Relaxed structures from a DFT study of these cases:
- tetrakis(dimethylamido)hafnium adsorbed on a full inhibitor layer of ethanethiol (bound by EtSH + OH* → C2H5S* + H2O; 3.3 per nm²) on amorphous HfO2 with 6.7 OH per nm²
- the reaction Hf(NMe2)4 → HfC8H24N4(H)* (in which the surface's O-H bond parts, with what it took from the surface in brackets; Hf(NMe2)4 = tetrakis(dimethylamido)hafnium) at a full inhibitor layer of ethanethiol (bound by EtSH + OH* → C2H5S* + H2O; 3.3 per nm²) on amorphous HfO2 with 6.7 OH per nm²
- the reaction [C2H5S]* + Hf(NMe2)4 → NMe2* + [C2H5S]Hf(NMe2)3 (Hf(NMe2)4 = tetrakis(dimethylamido)hafnium) at a full inhibitor layer of ethanethiol (bound by EtSH + OH* → C2H5S* + H2O; 3.3 per nm²) on amorphous HfO2 with 6.7 OH per nm²
- the reaction O-H* + Hf(NMe2)4 → O-Hf(NMe2)3* + HNMe2 (Hf(NMe2)4 = tetrakis(dimethylamido)hafnium) at a full inhibitor layer of ethanethiol (bound by EtSH + OH* → C2H5S* + H2O; 3.3 per nm²) on amorphous HfO2 with 6.7 OH per nm²
- tetrakis(dimethylamido)hafnium adsorbed on a full inhibitor layer of ethanethiol (bound by EtSH + OH* → C2H5S* + H2O; 3.3 per nm²), less one molecule per cell, on amorphous HfO2 with 6.7 OH per nm²
- the reaction O-H* + Hf(NMe2)4 → O-Hf(NMe2)3* + HNMe2 (Hf(NMe2)4 = tetrakis(dimethylamido)hafnium) at a full inhibitor layer of ethanethiol (bound by EtSH + OH* → C2H5S* + H2O; 3.3 per nm²), less one molecule per cell, on amorphous HfO2 with 6.7 OH per nm²
- the reaction [C2H5S]* + Hf(NMe2)4 → NMe2* + [C2H5S]Hf(NMe2)3 (Hf(NMe2)4 = tetrakis(dimethylamido)hafnium) at a full inhibitor layer of ethanethiol (bound by EtSH + OH* → C2H5S* + H2O; 3.3 per nm²), less one molecule per cell, on amorphous HfO2 with 6.7 OH per nm²
- the reaction Hf(NMe2)4 → HfC8H24N4(H)* (in which the surface's O-H bond parts, with what it took from the surface in brackets; Hf(NMe2)4 = tetrakis(dimethylamido)hafnium) at a full inhibitor layer of ethanethiol (bound by EtSH + OH* → C2H5S* + H2O; 3.3 per nm²), less one molecule per cell, on amorphous HfO2 with 6.7 OH per nm²

They can include metastable forms and reference structures, such as a clean host or a free molecule. Learned potentials proposed many of the starting structures, and made any amorphous part.

A slab (C8H31Hf28NO59S3), relaxed in r2SCAN+rVV10 with the first 49 atoms held:
130
Lattice="11.0452 0 0 -0.3012 10.8186 0 0 0 32.5" pbc="T T F"
H 3.936 6.808 6
O 4.147 7.473 6.655
H 0.503 1.544 7.021
H 2.618 3.776 7.005
O 1.034 0.885 7.479
O 1.971 3.436 7.627
H 6.892 8.544 7.691
O 1.544 9.102 7.869
O 9.528 8.735 8.066
Hf 3.057 7.979 8.209
H 4.377 10.627 8.22
O 2.018 6.307 8.3
O 4.565 9.685 8.312
O 6.901 8.257 8.61
Hf -0.088 9.996 8.559
O 10.165 4.413 8.75
Hf 2.333 1.742 8.914
O 4.261 1.958 8.916
Hf 1.026 4.792 8.981
H 6.879 6.044 8.958
O 9.872 0.572 9.287
O 6.962 5.309 9.578
O 7.571 2.533 9.751
Hf 8.725 8.243 9.782
O 1.72 0.124 9.932
Hf 5.617 9.168 10.042
O 1.548 3.061 10.13
Hf 8.717 4.309 10.109
O 3.958 7.954 10.117
Hf 5.618 2.347 10.356
O 9.403 6.454 10.389
O 10.53 9.066 10.431
O 5.564 0.263 10.567
Hf 8.797 1.012 10.78
O 7.66 9.826 10.836
O 0.983 5.385 10.872
O 5.046 4.194 10.951
O 6.887 7.56 10.973
O 9.74 2.813 11.216
Hf 6.206 5.764 11.69
O 1.466 8.172 11.661
Hf 0.733 10.249 11.7
Hf -0.152 6.857 11.828
Hf 0.517 3.438 11.92
O 7.726 4.499 11.956
O 4.279 2.079 12.061
O 6.846 1.814 12.203
Hf 3.387 7.977 12.179
O 5.192 9.052 12.168
O 9.972 0.189 12.257
O 1.008 1.501 12.359
O 4.178 6.152 12.359
O 10.279 5.031 12.612
O 2.8 10.187 12.599
Hf 5.127 0.317 12.687
Hf 7.377 8.716 12.736
Hf 4.022 3.961 12.8
O 9.398 8.119 12.797
O 2.038 4.134 13.189
O 6.829 6.869 13.395
O 6.657 10.447 13.541
Hf 7.384 3.187 13.587
O 5.776 4.394 13.605
O 0.426 9.895 13.712
O 0.391 6.845 13.911
Hf 10.78 1.073 13.99
O 8.842 1.796 14.273
O -0.025 3.14 14.266
O 3.034 8.062 14.264
O 3.792 2.768 14.521
Hf 10.273 5.122 14.598
O 4.414 0.148 14.656
Hf 10.13 8.604 14.741
O 8.268 4.736 14.841
Hf 2.213 10.09 14.756
O 7.896 8.704 14.915
O 6.458 1.922 15.009
Hf 7.886 0.263 15.149
O 1.575 1.162 15.063
Hf 1.94 3.315 15.15
H 4.878 7.485 15.134
Hf 7.49 6.663 15.273
O 9.575 10.534 15.342
O 3.273 5.201 15.442
Hf 1.885 6.824 15.409
O 9.511 6.829 15.61
O 5.463 7.067 15.791
O 0.914 8.595 15.828
O 0.807 5.024 15.864
Hf 4.641 1.716 15.99
H 6.347 3.636 16.527
O 5.411 3.628 16.761
O 2.903 2.683 16.946
Hf 4.502 5.525 16.944
O 3.033 7.11 17.157
S 3.193 10.41 17.228
H 0.6 0.568 17.376
S 6.817 0.617 17.424
H 3.17 8.034 17.437
H 3.119 3.392 17.622
H 8.926 4.705 17.643
S 7.001 6.117 17.785
H 6.026 9.115 17.846
H 0.29 9.724 17.956
H 8.533 9.321 18.061
C 0.552 10.748 18.222
H 7.557 3.835 18.344
C 8.11 4.776 18.364
C 6.483 9.909 18.438
C 2.323 0.05 18.568
H 1.69 5.584 18.551
N 3.617 4.739 18.681
H 2.571 1.078 18.83
C 7.876 9.536 18.908
H 0.25 0.234 19.082
H 5.374 3.701 19.231
C 2.342 5.105 19.279
H 5.818 10.118 19.277
H 2.278 10.228 19.414
H 7.834 8.639 19.53
H 8.326 10.347 19.482
C 4.418 4.006 19.656
H 1.827 4.211 19.661
C 8.642 5.068 19.754
H 9.219 5.993 19.763
H 3.897 3.096 19.993
H 9.293 4.254 20.082
H 2.471 5.792 20.128
H 4.616 4.614 20.549
H 7.827 5.167 20.471

A slab (C14H50Hf29N4O60S3), relaxed in r2SCAN+rVV10 with the first 49 atoms held:
160
Lattice="11.0452 0 0 -0.3012 10.8186 0 0 0 30" pbc="T T F"
H 3.936 6.808 6
O 4.147 7.473 6.655
H 0.503 1.544 7.021
H 2.618 3.776 7.005
O 1.034 0.885 7.479
O 1.971 3.436 7.627
H 6.892 8.544 7.691
O 1.544 9.102 7.87
O 9.528 8.735 8.066
Hf 3.057 7.979 8.209
H 4.377 10.627 8.22
O 2.018 6.307 8.3
O 4.565 9.685 8.312
O 6.901 8.257 8.61
Hf -0.088 9.996 8.559
O 10.165 4.413 8.75
Hf 2.333 1.742 8.914
O 4.261 1.958 8.916
Hf 1.026 4.792 8.981
H 6.879 6.044 8.958
O 9.872 0.572 9.287
O 6.962 5.309 9.578
O 7.571 2.533 9.751
Hf 8.725 8.243 9.782
O 1.72 0.124 9.932
Hf 5.617 9.168 10.042
O 1.548 3.061 10.13
Hf 8.717 4.309 10.109
O 3.958 7.954 10.117
Hf 5.618 2.347 10.356
O 9.403 6.454 10.389
O 10.53 9.066 10.431
O 5.564 0.263 10.567
Hf 8.797 1.012 10.78
O 7.66 9.826 10.836
O 0.983 5.385 10.872
O 5.046 4.194 10.951
O 6.887 7.56 10.973
O 9.74 2.813 11.216
Hf 6.206 5.764 11.69
O 1.466 8.172 11.661
Hf 0.733 10.249 11.7
Hf -0.152 6.857 11.828
Hf 0.517 3.438 11.92
O 7.726 4.499 11.956
O 4.279 2.079 12.061
O 6.846 1.814 12.203
Hf 3.387 7.977 12.179
O 5.192 9.052 12.168
O 9.981 0.187 12.253
O 1.011 1.505 12.364
O 4.181 6.154 12.365
O 10.286 5.032 12.615
O 2.802 10.189 12.59
Hf 5.137 0.319 12.678
Hf 7.383 8.708 12.737
Hf 4.024 3.961 12.803
O 9.403 8.122 12.798
O 2.04 4.135 13.193
O 6.858 6.853 13.383
O 6.664 10.446 13.532
Hf 7.386 3.187 13.599
O 5.775 4.396 13.618
O 0.426 9.892 13.716
O 0.388 6.854 13.918
Hf 10.782 1.072 13.994
O 8.841 1.783 14.251
O -0.024 3.143 14.281
O 3.028 8.07 14.255
O 3.796 2.782 14.538
O 4.423 0.172 14.638
Hf 10.279 5.126 14.597
Hf 10.127 8.599 14.748
Hf 2.229 10.099 14.731
O 8.288 4.727 14.805
O 7.894 8.702 14.918
O 6.474 1.932 15.05
H 4.817 7.526 14.993
Hf 7.883 0.249 15.141
O 1.579 1.163 15.062
Hf 1.938 3.325 15.157
Hf 7.468 6.636 15.273
O 3.314 5.215 15.443
Hf 1.894 6.831 15.418
O 9.577 10.533 15.351
O 9.49 6.823 15.624
O 5.417 7.158 15.664
O 0.906 8.587 15.846
O 0.832 5.043 15.861
Hf 4.641 1.728 15.998
H 6.319 3.636 16.817
H 9.397 2.097 16.9
O 2.87 2.668 16.947
O 5.355 3.615 16.858
Hf 4.611 5.616 16.856
O 6.777 5.893 17.125
O 3.092 7.143 17.131
H 9.753 3.806 17.209
S 3.124 10.41 17.198
S 6.737 0.468 17.398
H 3.223 8.075 17.393
H 1.15 0.27 17.53
H -0.031 2.575 17.455
C 9.936 2.787 17.566
H 5.619 9.042 17.636
H 3.033 3.268 17.709
H 7.357 5.624 17.887
H 9.273 7.297 18.172
H 7.27 9.224 18.243
C 6.273 9.67 18.243
C 1.642 10.775 18.211
H 0.963 8.737 18.378
H 10.32 5.942 18.569
H 2.202 0.811 18.838
H 9.194 0.562 18.893
N 9.506 2.657 18.933
H 2.01 6.448 18.991
C 9.55 6.605 18.98
C 1.233 9.566 19.033
S 3.79 4.834 19.123
H 6.994 7.401 19.253
H 10.798 1.07 19.474
C 9.731 1.329 19.471
N 8.398 5.843 19.455
H 4.804 10.39 19.648
H 2.044 9.244 19.69
H 0.367 9.804 19.657
C 5.742 9.831 19.654
C 2.406 5.827 19.792
H 10.008 7.199 19.786
H 6.618 1.901 19.861
C 7.381 6.72 20.017
H 1.629 5.118 20.087
H 5.55 8.853 20.102
Hf 8.834 3.999 20.284
H 6.455 10.363 20.284
H 6.539 6.136 20.394
H 9.371 1.265 20.508
H 5.233 2.704 20.608
H 3.616 7.382 20.679
C 6.256 2.348 20.79
H 7.78 7.344 20.833
C 2.838 6.675 20.974
N 7.121 3.434 21.203
H 0.465 2.656 21.307
H 1.991 7.246 21.366
H 6.207 1.558 21.557
N 10.291 4.326 21.674
H 3.238 6.056 21.78
C 0.364 3.477 22.021
H 1.313 4.034 22.02
H 5.648 4.473 22.296
H 9.36 6.119 22.269
C 6.657 4.053 22.425
H 0.059 6.073 22.542
C 10.188 5.464 22.563
H 7.321 4.869 22.731
H 0.25 3.04 23.026
H 6.614 3.335 23.259
H 10.018 5.163 23.608

A slab (C14H50Hf29N4O60S3), relaxed in r2SCAN+rVV10 with the first 49 atoms held:
160
Lattice="11.0452 0 0 -0.3012 10.8186 0 0 0 30" pbc="T T F"
H 3.936 6.808 6
O 4.147 7.473 6.655
H 0.503 1.544 7.021
H 2.618 3.776 7.005
O 1.034 0.885 7.479
O 1.971 3.436 7.627
H 6.892 8.544 7.691
O 1.544 9.102 7.87
O 9.528 8.735 8.066
Hf 3.057 7.979 8.209
H 4.377 10.627 8.22
O 2.018 6.307 8.3
O 4.565 9.685 8.312
O 6.901 8.257 8.61
Hf -0.088 9.996 8.559
O 10.165 4.413 8.75
Hf 2.333 1.742 8.914
O 4.261 1.958 8.916
Hf 1.026 4.792 8.981
H 6.879 6.044 8.958
O 9.872 0.572 9.287
O 6.962 5.309 9.578
O 7.571 2.533 9.751
Hf 8.725 8.243 9.782
O 1.72 0.124 9.932
Hf 5.617 9.168 10.042
O 1.548 3.061 10.13
Hf 8.717 4.309 10.109
O 3.958 7.954 10.117
Hf 5.618 2.347 10.356
O 9.403 6.454 10.389
O 10.53 9.066 10.431
O 5.564 0.263 10.567
Hf 8.797 1.012 10.78
O 7.66 9.826 10.836
O 0.983 5.385 10.872
O 5.046 4.194 10.951
O 6.887 7.56 10.973
O 9.74 2.813 11.216
Hf 6.206 5.764 11.69
O 1.466 8.172 11.661
Hf 0.733 10.249 11.7
Hf -0.152 6.857 11.828
Hf 0.517 3.438 11.92
O 7.726 4.499 11.956
O 4.279 2.079 12.061
O 6.846 1.814 12.203
Hf 3.387 7.977 12.179
O 5.192 9.052 12.168
O 9.981 0.189 12.256
O 1.011 1.505 12.365
O 4.182 6.154 12.363
O 10.288 5.033 12.619
O 2.801 10.186 12.591
Hf 5.138 0.319 12.68
Hf 7.383 8.706 12.737
Hf 4.023 3.963 12.8
O 9.404 8.122 12.799
O 2.039 4.136 13.187
O 6.86 6.852 13.387
O 6.665 10.444 13.527
Hf 7.382 3.187 13.598
O 5.773 4.396 13.617
O 0.43 9.894 13.716
O 0.384 6.855 13.922
Hf 10.789 1.073 13.995
O 8.845 1.786 14.254
O -0.021 3.144 14.282
O 3.028 8.071 14.256
O 3.791 2.781 14.532
O 4.418 0.17 14.636
Hf 10.274 5.126 14.603
Hf 10.13 8.598 14.748
Hf 2.233 10.093 14.737
O 8.282 4.734 14.799
O 7.902 8.709 14.921
O 6.46 1.922 15.031
H 4.817 7.563 14.987
Hf 7.898 0.246 15.131
O 1.585 1.162 15.068
Hf 1.937 3.328 15.151
Hf 7.467 6.641 15.284
O 3.311 5.225 15.42
Hf 1.891 6.83 15.418
O 9.588 10.535 15.356
O 9.491 6.826 15.631
O 5.414 7.189 15.658
O 0.913 8.595 15.843
O 0.833 5.042 15.861
Hf 4.634 1.727 15.988
O 5.334 3.625 16.825
H 6.298 3.649 16.787
Hf 4.612 5.637 16.833
O 2.86 2.674 16.945
H 9.278 2.211 17.034
O 6.758 5.891 17.117
O 3.073 7.126 17.148
H 10.164 3.748 17.163
S 3.159 10.399 17.227
H 8.4 3.712 17.349
S 6.79 0.564 17.367
H 3.209 8.059 17.406
H 1.208 0.347 17.472
C 9.321 3.166 17.577
H 3.022 3.272 17.705
H 6.552 9.045 17.919
H 7.248 5.679 17.983
C 1.651 10.81 18.184
H 8.875 7.344 18.327
H 0.877 8.801 18.325
C 6.629 9.963 18.505
H 9.917 5.95 18.605
H 8.79 9.974 18.581
H 2.216 0.83 18.83
H 10.644 1.214 18.83
H 0.543 2.71 18.86
N 9.489 2.965 18.998
C 1.144 9.627 18.986
S 3.878 4.836 19.117
C 9.165 6.591 19.075
H 2.004 6.352 19.212
H 5.764 10.001 19.171
C 10.695 2.216 19.277
C 7.942 10.056 19.265
H 6.638 7.419 19.422
N 8.01 5.807 19.507
H 0.254 9.914 19.556
H 6.191 1.421 19.731
H 1.899 9.281 19.693
H 8.323 0.2 19.775
C 2.717 5.977 19.948
H 9.636 7.132 19.909
H 3.948 7.758 19.935
H 8.025 9.26 20.007
C 7.002 6.66 20.126
H 4.754 2.257 20.328
H 10.84 2.099 20.354
Hf 8.332 3.912 20.363
H 6.136 6.065 20.417
C 5.769 1.932 20.593
H 2.177 5.365 20.671
C 3.421 7.123 20.651
H 10.898 5.028 20.765
N 6.597 3.062 20.948
H 7.391 7.189 21.009
H 2.699 7.744 21.189
H 5.689 1.217 21.426
H 4.15 6.752 21.374
H 5.031 4.239 21.751
C 10.764 4.748 21.816
C 6.011 3.829 22.034
N 9.492 4.083 22.015
H 0.564 4.096 22.086
H 6.654 4.677 22.316
H 10.851 5.667 22.414
H 5.883 3.217 22.939
C 9.301 3.664 23.383
H 8.359 3.126 23.491
H 10.109 2.992 23.708
H 9.291 4.517 24.077

A slab (C14H50Hf29N4O60S3), relaxed in r2SCAN+rVV10 with the first 49 atoms held:
160
Lattice="11.0452 0 0 -0.3012 10.8186 0 0 0 30" pbc="T T F"
H 3.936 6.808 6
O 4.147 7.473 6.655
H 0.503 1.544 7.021
H 2.618 3.776 7.005
O 1.034 0.885 7.479
O 1.971 3.436 7.627
H 6.892 8.544 7.691
O 1.544 9.102 7.87
O 9.528 8.735 8.066
Hf 3.057 7.979 8.209
H 4.377 10.627 8.22
O 2.018 6.307 8.3
O 4.565 9.685 8.312
O 6.901 8.257 8.61
Hf -0.088 9.996 8.559
O 10.165 4.413 8.75
Hf 2.333 1.742 8.914
O 4.261 1.958 8.916
Hf 1.026 4.792 8.981
H 6.879 6.044 8.958
O 9.872 0.572 9.287
O 6.962 5.309 9.578
O 7.571 2.533 9.751
Hf 8.725 8.243 9.782
O 1.72 0.124 9.932
Hf 5.617 9.168 10.042
O 1.548 3.061 10.13
Hf 8.717 4.309 10.109
O 3.958 7.954 10.117
Hf 5.618 2.347 10.356
O 9.403 6.454 10.389
O 10.53 9.066 10.431
O 5.564 0.263 10.567
Hf 8.797 1.012 10.78
O 7.66 9.826 10.836
O 0.983 5.385 10.872
O 5.046 4.194 10.951
O 6.887 7.56 10.973
O 9.74 2.813 11.216
Hf 6.206 5.764 11.69
O 1.466 8.172 11.661
Hf 0.733 10.249 11.7
Hf -0.152 6.857 11.828
Hf 0.517 3.438 11.92
O 7.726 4.499 11.956
O 4.279 2.079 12.061
O 6.846 1.814 12.203
Hf 3.387 7.977 12.179
O 5.192 9.052 12.168
O 9.98 0.191 12.256
O 1.012 1.505 12.367
O 4.182 6.152 12.36
O 10.288 5.031 12.617
O 2.799 10.186 12.588
Hf 5.14 0.319 12.679
Hf 7.384 8.706 12.737
Hf 4.023 3.963 12.801
O 9.402 8.121 12.8
O 2.038 4.135 13.187
O 6.862 6.852 13.386
O 6.666 10.444 13.53
Hf 7.383 3.187 13.599
O 5.773 4.395 13.618
O 0.426 9.892 13.715
O 0.382 6.854 13.92
Hf 10.787 1.072 13.997
O 8.845 1.786 14.257
O -0.02 3.143 14.284
O 3.025 8.068 14.253
O 3.792 2.782 14.535
O 4.417 0.174 14.631
Hf 10.275 5.126 14.601
Hf 2.229 10.094 14.733
O 8.284 4.733 14.794
Hf 10.13 8.599 14.751
O 7.9 8.706 14.924
O 6.46 1.924 15.033
H 4.816 7.561 14.982
Hf 7.896 0.246 15.137
O 1.585 1.158 15.07
Hf 1.938 3.328 15.152
Hf 7.467 6.638 15.283
O 3.307 5.216 15.42
Hf 1.889 6.83 15.418
O 9.585 10.535 15.356
O 9.491 6.824 15.63
O 5.413 7.185 15.652
O 0.911 8.594 15.846
O 0.832 5.042 15.862
Hf 4.637 1.726 15.989
O 5.325 3.62 16.841
H 6.289 3.643 16.831
Hf 4.611 5.636 16.828
H 9.303 2.166 17.034
O 2.856 2.658 16.951
O 6.758 5.881 17.111
O 3.083 7.138 17.128
H 10.221 3.681 17.165
S 3.197 10.357 17.193
H 8.453 3.692 17.299
H 3.245 8.078 17.347
S 6.785 0.577 17.373
C 9.352 3.128 17.563
H 1.428 0.594 17.708
H 3.018 3.258 17.707
H 7.248 5.68 17.981
H 6.504 9.067 17.96
C 1.729 10.671 18.231
H 8.865 7.36 18.312
H 1.171 9.732 18.258
C 6.59 9.993 18.533
H 9.911 5.973 18.596
H 8.749 9.97 18.643
H 10.583 1.152 18.89
H 0.523 2.621 18.926
N 9.472 2.943 18.991
S 3.849 4.88 19.119
H 1.894 6.287 19.137
C 9.156 6.613 19.063
H 5.716 10.056 19.185
C 10.647 2.162 19.319
C 7.892 10.076 19.312
H 6.623 7.429 19.399
N 8.004 5.824 19.496
C 2.423 0.327 19.617
H 2.897 1.309 19.568
H 3.798 7.873 19.624
H 6.162 1.493 19.742
H 8.28 0.226 19.809
C 2.66 6.044 19.876
H 9.625 7.158 19.896
C 6.986 6.673 20.108
H 7.949 9.29 20.066
H 2.824 10.452 20.086
H 1.543 0.404 20.26
H 4.753 2.37 20.346
H 10.756 2.063 20.402
Hf 8.349 3.938 20.356
H 6.121 6.075 20.396
C 3.307 7.305 20.418
C 5.757 2.013 20.609
H -0.083 4.932 20.653
H 2.187 5.489 20.687
H 2.554 7.952 20.878
N 6.612 3.12 20.968
H 7.369 7.207 20.99
H 4.057 7.067 21.175
H 5.653 1.295 21.437
C 10.843 4.71 21.719
H 5.071 4.329 21.772
H 0.615 4.027 21.996
N 9.543 4.123 21.982
C 6.043 3.901 22.055
H 6.702 4.736 22.336
H -0.05 5.651 22.27
H 5.903 3.291 22.96
C 9.366 3.782 23.374
H 8.401 3.298 23.532
H 10.148 3.089 23.717
H 9.414 4.669 24.024

A slab (C6H26Hf28O60S3), relaxed in r2SCAN+rVV10 with the first 49 atoms held:
123
Lattice="11.0452 0 0 -0.3012 10.8186 0 0 0 30" pbc="T T F"
H 3.936 6.808 6
O 4.147 7.473 6.655
H 0.503 1.544 7.021
H 2.618 3.776 7.005
O 1.034 0.885 7.479
O 1.971 3.436 7.627
H 6.892 8.544 7.691
O 1.544 9.102 7.87
O 9.528 8.735 8.066
Hf 3.057 7.979 8.209
H 4.377 10.627 8.22
O 2.018 6.307 8.3
O 4.565 9.685 8.312
O 6.901 8.257 8.61
Hf -0.088 9.996 8.559
O 10.165 4.413 8.75
Hf 2.333 1.742 8.914
O 4.261 1.958 8.916
Hf 1.026 4.792 8.981
H 6.879 6.044 8.958
O 9.872 0.572 9.287
O 6.962 5.309 9.578
O 7.571 2.533 9.751
Hf 8.725 8.243 9.782
O 1.72 0.124 9.932
Hf 5.617 9.168 10.042
O 1.548 3.061 10.13
Hf 8.717 4.309 10.109
O 3.958 7.954 10.117
Hf 5.618 2.347 10.356
O 9.403 6.454 10.389
O 10.53 9.066 10.431
O 5.564 0.263 10.567
Hf 8.797 1.012 10.78
O 7.66 9.826 10.836
O 0.983 5.385 10.872
O 5.046 4.194 10.951
O 6.887 7.56 10.973
O 9.74 2.813 11.216
Hf 6.206 5.764 11.69
O 1.466 8.172 11.661
Hf 0.733 10.249 11.7
Hf -0.152 6.857 11.828
Hf 0.517 3.438 11.92
O 7.726 4.499 11.956
O 4.279 2.079 12.061
O 6.846 1.814 12.203
Hf 3.387 7.977 12.179
O 5.192 9.052 12.168
O 9.971 0.189 12.258
O 1.006 1.502 12.361
O 4.185 6.154 12.364
O 10.283 5.033 12.614
O 2.802 10.187 12.587
Hf 5.13 0.316 12.68
Hf 7.385 8.717 12.733
Hf 4.027 3.96 12.806
O 9.402 8.123 12.798
O 2.043 4.132 13.185
O 6.86 6.856 13.381
O 6.661 10.449 13.535
Hf 7.388 3.182 13.595
O 5.779 4.395 13.623
O 0.425 9.894 13.714
O 0.384 6.853 13.919
Hf 10.779 1.072 13.995
O 8.842 1.793 14.277
O -0.023 3.145 14.268
O 3.027 8.07 14.26
O 3.792 2.769 14.533
O 4.419 0.163 14.64
Hf 10.275 5.126 14.598
Hf 10.129 8.604 14.749
Hf 2.223 10.094 14.742
O 8.282 4.728 14.821
O 7.894 8.707 14.912
O 6.47 1.93 15.048
H 4.829 7.582 15.041
O 1.576 1.167 15.063
Hf 1.939 3.324 15.147
Hf 7.88 0.249 15.152
Hf 7.472 6.652 15.263
O 9.575 10.533 15.347
O 3.3 5.218 15.412
Hf 1.884 6.83 15.418
O 9.489 6.829 15.626
O 5.431 7.182 15.693
O 0.908 8.593 15.842
O 0.822 5.032 15.857
Hf 4.635 1.713 16.001
H 6.311 3.604 16.569
O 5.372 3.618 16.792
Hf 4.603 5.606 16.827
O 2.88 2.69 16.945
O 6.77 5.889 17.116
O 3.074 7.113 17.137
S 3.104 10.412 17.208
S 6.742 0.438 17.411
H 3.201 8.039 17.419
H 5.753 8.955 17.532
H 1.364 0.758 17.621
H 3.046 3.27 17.718
H 7.274 5.31 17.693
H 8.26 8.876 17.772
C 1.913 0.004 18.184
C 6.274 9.618 18.224
H 1.014 9.91 18.215
H 1.118 5.488 18.464
C 7.615 9.044 18.639
S 3.979 4.84 19.132
H 7.465 8.084 19.138
H 5.624 9.778 19.085
H 8.141 9.713 19.32
H 2.876 1.407 19.519
C 1.286 5.42 19.54
C 2.276 0.497 19.572
H 2.843 6.918 19.603
H 1.134 4.38 19.839
C 2.685 5.883 19.902
H 0.537 6.035 20.046
H 1.368 0.721 20.138
H 2.542 10.565 20.124
H 2.85 5.813 20.978

A slab (C6H26Hf28O60S3), relaxed in r2SCAN+rVV10 with the first 49 atoms held:
123
Lattice="11.0452 0 0 -0.3012 10.8186 0 0 0 30" pbc="T T F"
H 3.936 6.808 6
O 4.147 7.473 6.655
H 0.503 1.544 7.021
H 2.618 3.776 7.005
O 1.034 0.885 7.479
O 1.971 3.436 7.627
H 6.892 8.544 7.691
O 1.544 9.102 7.87
O 9.528 8.735 8.066
Hf 3.057 7.979 8.209
H 4.377 10.627 8.22
O 2.018 6.307 8.3
O 4.565 9.685 8.312
O 6.901 8.257 8.61
Hf -0.088 9.996 8.559
O 10.165 4.413 8.75
Hf 2.333 1.742 8.914
O 4.261 1.958 8.916
Hf 1.026 4.792 8.981
H 6.879 6.044 8.958
O 9.872 0.572 9.287
O 6.962 5.309 9.578
O 7.571 2.533 9.751
Hf 8.725 8.243 9.782
O 1.72 0.124 9.932
Hf 5.617 9.168 10.042
O 1.548 3.061 10.13
Hf 8.717 4.309 10.109
O 3.958 7.954 10.117
Hf 5.618 2.347 10.356
O 9.403 6.454 10.389
O 10.53 9.066 10.431
O 5.564 0.263 10.567
Hf 8.797 1.012 10.78
O 7.66 9.826 10.836
O 0.983 5.385 10.872
O 5.046 4.194 10.951
O 6.887 7.56 10.973
O 9.74 2.813 11.216
Hf 6.206 5.764 11.69
O 1.466 8.172 11.661
Hf 0.733 10.249 11.7
Hf -0.152 6.857 11.828
Hf 0.517 3.438 11.92
O 7.726 4.499 11.956
O 4.279 2.079 12.061
O 6.846 1.814 12.203
Hf 3.387 7.977 12.179
O 5.192 9.052 12.168
O 9.971 0.189 12.258
O 1.006 1.501 12.361
O 4.186 6.155 12.367
O 10.283 5.033 12.614
O 2.802 10.187 12.587
Hf 5.129 0.316 12.68
Hf 7.384 8.718 12.733
Hf 4.027 3.96 12.806
O 9.401 8.122 12.798
O 2.042 4.131 13.184
O 6.86 6.856 13.382
O 6.66 10.449 13.535
Hf 7.388 3.183 13.595
O 5.779 4.395 13.623
O 0.425 9.894 13.714
O 0.385 6.852 13.918
Hf 10.777 1.072 13.994
O 8.842 1.792 14.275
O -0.024 3.144 14.267
O 3.026 8.07 14.259
O 3.792 2.768 14.532
O 4.419 0.163 14.641
Hf 10.274 5.126 14.598
Hf 10.128 8.604 14.748
Hf 2.223 10.094 14.742
O 8.281 4.728 14.822
O 7.892 8.707 14.912
O 6.47 1.93 15.048
H 4.827 7.582 15.045
O 1.575 1.166 15.062
Hf 1.938 3.322 15.146
Hf 7.879 0.249 15.151
Hf 7.471 6.652 15.264
O 9.575 10.532 15.346
O 3.301 5.218 15.413
Hf 1.883 6.83 15.418
O 9.488 6.829 15.624
O 5.429 7.182 15.697
O 0.908 8.593 15.841
O 0.821 5.031 15.855
Hf 4.634 1.713 16.001
H 6.309 3.605 16.568
O 5.37 3.618 16.792
Hf 4.6 5.604 16.831
O 2.879 2.685 16.942
O 6.767 5.889 17.12
O 3.071 7.111 17.14
S 3.104 10.411 17.21
S 6.747 0.444 17.409
H 3.198 8.037 17.421
H 5.785 8.954 17.545
H 1.362 0.756 17.612
H 3.043 3.266 17.716
H 7.271 5.308 17.696
H 8.297 8.911 17.774
C 1.907 0.001 18.178
C 6.301 9.627 18.231
H 1.007 9.907 18.202
H 1.081 5.456 18.435
C 7.652 9.074 18.642
S 3.943 4.82 19.123
H 7.521 8.113 19.147
H 5.654 9.784 19.094
H 8.172 9.754 19.317
H 2.857 1.404 19.522
C 1.243 5.374 19.51
C 2.259 0.492 19.568
H 2.784 6.885 19.599
H 1.098 4.331 19.792
C 2.634 5.846 19.887
H 0.484 5.975 20.019
H 1.347 0.713 20.129
H 2.523 10.56 20.123
H 2.789 5.77 20.964
